Relaxed surfaces of Fe2AlSi3 (P4/nmm)

Miller indices refer to the conventional cell with roughly a = 5.4 Å, c = 5.2 Å. A slab's termination, or an adsorbate's site, needn't be the most stable one. Unless it was free, the lattice is the bulk crystal's, which may come from another functional.

A (001) slab with H added as an adsorbate (Al4Fe8HSi12), relaxed in r2SCAN with the first 12 atoms held:
25
Lattice="5.4141 0 0 0 5.4141 0 0 0 22.3799" pbc="T T F"
Si 4.061 1.354 5.836
Si 1.354 4.061 5.836
Al 4.061 4.061 5.771
Si 1.354 1.354 6.069
Fe 2.717 2.717 7.34
Fe 5.404 2.717 7.34
Fe 2.717 5.404 7.34
Fe 5.404 5.404 7.34
Si 4.061 1.354 8.698
Si 1.354 4.061 8.698
Si 4.061 4.061 8.66
Al 1.354 1.354 8.811
Al 4.06 4.06 11.052
Si 1.354 1.354 11.237
Si 4.06 1.354 11.172
Si 1.354 4.06 11.172
Fe 2.711 2.711 12.549
Fe 5.41 2.711 12.547
Fe 2.711 5.41 12.547
Fe 5.41 5.41 12.545
Si 4.062 1.353 13.945
Si 1.353 4.062 13.945
Si 4.061 4.061 13.894
Al 1.352 1.352 14.066
H 4.061 4.061 15.383

A (001) slab with H added as an adsorbate (Al4Fe8HSi12), relaxed in r2SCAN with the first 12 atoms held:
25
Lattice="5.4141 0 0 0 5.4141 0 0 0 22.3799" pbc="T T F"
Si 4.061 1.354 5.836
Si 1.354 4.061 5.836
Al 4.061 4.061 5.771
Si 1.354 1.354 6.069
Fe 2.717 2.717 7.34
Fe 5.404 2.717 7.34
Fe 2.717 5.404 7.34
Fe 5.404 5.404 7.34
Si 4.061 1.354 8.698
Si 1.354 4.061 8.698
Si 4.061 4.061 8.66
Al 1.354 1.354 8.811
Al 4.061 4.061 11.088
Si 1.353 1.353 11.221
Si 4.061 1.354 11.157
Si 1.354 4.061 11.157
Fe 2.692 2.692 12.548
Fe 0.014 0.014 12.554
Fe 2.693 0.015 12.551
Fe 0.015 2.693 12.551
Si 4.06 1.356 13.815
Si 1.356 4.06 13.815
Si 4.058 4.058 14.023
Al 1.354 1.354 14.257
H 1.356 1.356 15.838
